Relaxed crystal structures

BiSbTe (Pnma), relaxed in r2SCAN+rVV10:
{"group": "Pnma", "cell": {"a": 8.396, "b": 4.266, "c": 11.088}, "sites": [["Bi", "4c", 0.1492, 0.25, 0.2235], ["Sb", "4c", 0.1145, 0.25, 0.4924], ["Te", "4c", 0.085, 0.25, 0.8487]]}

Sr5Bi2Te2 (R3), relaxed in r2SCAN+rVV10:
{"group": "R3", "cell": {"a": 14.075, "c": 17.419}, "sites": [["Sr", "3a", 0, 0, 0.325], ["Sr", "3a", 0, 0, 0.5691], ["Sr", "3a", 0, 0, 0.8179], ["Sr", "9b", 0.1186, 0.7347, 0.3092], ["Sr", "9b", 0.1342, 0.7288, 0.7996], ["Sr", "9b", 0.6176, 0.7433, 0.5574], ["Sr", "9b", 0.6197, 0.7329, 0.0592], ["Te", "9b", 0.1694, 0.9581, 0.2131], ["Te", "9b", 0.1632, 0.2152, 0.9506], ["Bi", "9b", 0.1676, 0.9533, 0.7083], ["Bi", "9b", 0.1738, 0.2095, 0.4559]]}

Sr5Bi2Te2 (R3), relaxed in r2SCANh:
{"group": "R3", "cell": {"a": 14.152, "c": 17.522}, "sites": [["Sr", "3a", 0, 0, 0.325], ["Sr", "3a", 0, 0, 0.568], ["Sr", "3a", 0, 0, 0.8167], ["Sr", "9b", 0.1194, 0.7355, 0.3096], ["Sr", "9b", 0.134, 0.7292, 0.7999], ["Sr", "9b", 0.6178, 0.7443, 0.5576], ["Sr", "9b", 0.62, 0.7334, 0.0595], ["Te", "9b", 0.1694, 0.9581, 0.2133], ["Te", "9b", 0.1635, 0.2157, 0.9506], ["Bi", "9b", 0.1678, 0.9529, 0.7084], ["Bi", "9b", 0.174, 0.2096, 0.4559]]}

Ba5Bi2Te2 (R3), relaxed in r2SCAN+rVV10:
{"group": "R3", "cell": {"a": 14.781, "c": 18.264}, "sites": [["Ba", "3a", 0, 0, 0.325], ["Ba", "3a", 0, 0, 0.5702], ["Ba", "3a", 0, 0, 0.8204], ["Ba", "9b", 0.1204, 0.7352, 0.3103], ["Ba", "9b", 0.1337, 0.7289, 0.8013], ["Ba", "9b", 0.6167, 0.7431, 0.5587], ["Ba", "9b", 0.6199, 0.7337, 0.0604], ["Te", "9b", 0.1723, 0.959, 0.2148], ["Te", "9b", 0.1671, 0.2181, 0.9516], ["Bi", "9b", 0.1667, 0.9527, 0.7097], ["Bi", "9b", 0.1721, 0.2093, 0.4563]]}

Sr5Bi2Te2 (Cmcm), relaxed in r2SCAN+rVV10:
{"group": "Cmcm", "cell": {"a": 4.746, "b": 15.861, "c": 19.261}, "sites": [["Bi", "4a", 0, 0, 0], ["Te", "8f", 0, 0.2675, 0.1094], ["Bi", "4c", 0, 0.513, 0.25], ["Sr", "4c", 0, 0.1542, 0.25], ["Sr", "8f", 0, 0.3678, 0.5505], ["Sr", "8f", 0, 0.0902, 0.6474]]}

Sr32Te31 (Pm-3m), no spin, relaxed in r2SCAN+rVV10:
{"group": "Pm-3m", "cell": {"a": 13.317}, "sites": [["Te", "3d", 0.5, 0, 0], ["Te", "3c", 0, 0.5, 0.5], ["Te", "1b", 0.5, 0.5, 0.5], ["Te", "12i", 0, 0.2496, 0.2496], ["Te", "12j", 0.5, 0.25, 0.25], ["Sr", "6e", 0.246, 0, 0], ["Sr", "6f", 0.2499, 0.5, 0.5], ["Sr", "12h", 0.2496, 0.5, 0], ["Sr", "8g", 0.25, 0.25, 0.25]]}

Sr5Bi2Te2 (R3), relaxed in r2SCAN+rVV10:
{"group": "R3", "cell": {"a": 14.269, "c": 17.133}, "sites": [["Sr", "3a", 0, 0, 0.325], ["Sr", "3a", 0, 0, 0.5919], ["Sr", "3a", 0, 0, 0.8551], ["Sr", "9b", 0.1096, 0.7299, 0.3294], ["Sr", "9b", 0.1545, 0.7337, 0.8148], ["Sr", "9b", 0.6181, 0.7337, 0.5755], ["Sr", "9b", 0.6162, 0.746, 0.0727], ["Bi", "9b", 0.1727, 0.9464, 0.2296], ["Bi", "9b", 0.1776, 0.2215, 0.961], ["Te", "9b", 0.1627, 0.9613, 0.7242], ["Te", "9b", 0.1507, 0.2002, 0.4744]]}

Mg5Bi2Te2 (P-4m2), relaxed in r2SCAN+rVV10:
{"group": "P-4m2", "cell": {"a": 4.675, "c": 13.133}, "sites": [["Mg", "1a", 0, 0, 0], ["Mg", "1b", 0.5, 0.5, 0], ["Mg", "1c", 0.5, 0.5, 0.5], ["Mg", "2e", 0, 0, 0.2643], ["Bi", "2g", 0, 0.5, 0.133], ["Te", "2g", 0, 0.5, 0.618]]}

Mg32Te31 (Pm-3m), no spin, relaxed in r2SCAN+rVV10:
{"group": "Pm-3m", "cell": {"a": 11.829}, "sites": [["Te", "3d", 0.5, 0, 0], ["Te", "3c", 0, 0.5, 0.5], ["Te", "1b", 0.5, 0.5, 0.5], ["Te", "12i", 0, 0.2474, 0.2474], ["Te", "12j", 0.5, 0.2496, 0.2496], ["Mg", "6e", 0.2485, 0, 0], ["Mg", "6f", 0.2501, 0.5, 0.5], ["Mg", "12h", 0.249, 0.5, 0], ["Mg", "8g", 0.2501, 0.2501, 0.2501]]}

MgTe (Fm-3m), no spin, relaxed in r2SCAN+rVV10:
{"group": "Fm-3m", "cell": {"a": 5.926}, "sites": [["Mg", "4a", 0, 0, 0], ["Te", "4b", 0.5, 0.5, 0.5]]}

Ba5Bi2Te2 (Cmcm), relaxed in r2SCAN+rVV10:
{"group": "Cmcm", "cell": {"a": 17.905, "b": 10.096, "c": 8.467}, "sites": [["Ba", "8e", 0.3264, 0, 0], ["Ba", "4c", 0, 0.2529, 0.25], ["Ba", "8g", 0.1268, 0.8749, 0.25], ["Te", "4a", 0, 0, 0], ["Te", "4c", 0, 0.5967, 0.25], ["Bi", "8g", 0.3002, 0.7023, 0.25]]}

Ba11Bi4Te5 (Cc), relaxed in r2SCAN+rVV10:
{"group": "Cc", "cell": {"a": 14.876, "b": 14.695, "c": 17.312, "beta": 114.77}, "sites": [["Ba", "4a", 0.2, 0.2208, 0.05], ["Ba", "4a", 0.8215, 0.0663, 0.1174], ["Ba", "4a", 0.5745, 0.1734, 0.1217], ["Ba", "4a", 0.4412, -0.002, 0.2173], ["Ba", "4a", 0.5541, 0.7467, 0.2199], ["Ba", "4a", 0.4049, 0.3196, 0.2886], ["Ba", "4a", 0.6482, 0.4287, 0.2649], ["Ba", "4a", 0.7736, -0.0026, 0.3828], ["Ba", "4a", 0.3835, 0.7458, 0.3876], ["Ba", "4a", 0.7286, 0.6606, 0.4602], ["Ba", "4a", 0.4953, 0.0747, 0.4541], ["Te", "4a", 0.3353, 0.0639, -0.0014], ["Te", "4a", 0.9391, 0.1921, 0.0032], ["Te", "4a", 0.9208, 0.8643, 0.0844], ["Te", "4a", 0.2934, 0.8011, 0.175], ["Te", "4a", 0.9903, 0.0562, 0.3307], ["Bi", "4a", 0.6595, 0.9351, 0.1688], ["Bi", "4a", 0.2695, 0.1237, 0.2621], ["Bi", "4a", 0.6214, 0.1921, 0.3375], ["Bi", "4a", 0.5973, 0.8686, 0.4195]]}

Sr5Bi2Te2 (P21), relaxed in r2SCAN+rVV10:
{"group": "P2_1", "cell": {"a": 19.946, "b": 10.004, "c": 9.985, "beta": 89.77}, "sites": [["Sr", "2a", 0.7849, 0.9359, 0.1416], ["Sr", "2a", 0.8387, 0.6829, 0.5619], ["Sr", "2a", 0.8389, 0.3271, 0.4288], ["Sr", "2a", 0.9105, 0.3264, 0.0738], ["Sr", "2a", 0.911, 0.6821, 0.9203], ["Sr", "2a", 0.9609, 0.928, 0.329], ["Sr", "2a", 0.9516, 0.0732, 0.6876], ["Sr", "2a", 0.5372, 0.566, 0.3208], ["Sr", "2a", 0.535, 0.425, 0.6785], ["Sr", "2a", 0.587, 0.1678, 0.0744], ["Sr", "2a", 0.5891, 0.8114, 0.9255], ["Sr", "2a", 0.6608, 0.8162, 0.5685], ["Sr", "2a", 0.6592, 0.1748, 0.4317], ["Sr", "2a", 0.7171, 0.3952, 0.8213], ["Sr", "2a", 0.7154, 0.5755, 0.1791], ["Te", "2a", 0.8799, 0.383, 0.7521], ["Te", "2a", 0.6268, 0.1104, 0.753], ["Te", "2a", 0.7522, 0.2557, 0.1327], ["Te", "2a", 0.7523, 0.7356, 0.8636], ["Te", "2a", 0.9419, 0.0024, 0.009], ["Te", "2a", 0.8117, 0.0035, 0.4844], ["Bi", "2a", 0.6298, 0.8744, 0.2449], ["Bi", "2a", 0.8801, 0.629, 0.241], ["Bi", "2a", -0.0001, 0.7544, 0.6266], ["Bi", "2a", 0.5005, 0.7459, 0.621], ["Bi", "2a", 0.6917, 0.4931, 0.5048], ["Bi", "2a", 0.5666, 0.4891, -0.0005]]}

Sr5Bi2Te2 (R-3m), relaxed in r2SCAN+rVV10:
{"group": "R-3m", "cell": {"a": 5.11, "c": 47.313}, "sites": [["Sr", "3a", 0, 0, 0], ["Sr", "6c", 0, 0, 0.4078], ["Sr", "6c", 0, 0, 0.1928], ["Te", "6c", 0, 0, 0.2959], ["Bi", "6c", 0, 0, 0.1153]]}

Ba5Bi2Te2 (R-3m), relaxed in r2SCAN+rVV10:
{"group": "R-3m", "cell": {"a": 5.309, "c": 50.494}, "sites": [["Ba", "3a", 0, 0, 0], ["Ba", "6c", 0, 0, 0.4069], ["Ba", "6c", 0, 0, 0.1918], ["Te", "6c", 0, 0, 0.2963], ["Bi", "6c", 0, 0, 0.1147]]}

Sr5Bi2Te2 (P21/c), relaxed in r2SCAN+rVV10:
{"group": "P2_1/c", "cell": {"a": 9.287, "b": 9.119, "c": 8.701, "beta": 114.46}, "sites": [["Sr", "2a", 0, 0, 0], ["Sr", "4e", 0.2382, 0.1305, 0.7276], ["Sr", "4e", 0.3665, 0.7128, 0.9452], ["Bi", "4e", 0.4038, 0.0488, 0.1798], ["Te", "4e", 0.0231, 0.6738, 0.1728]]}
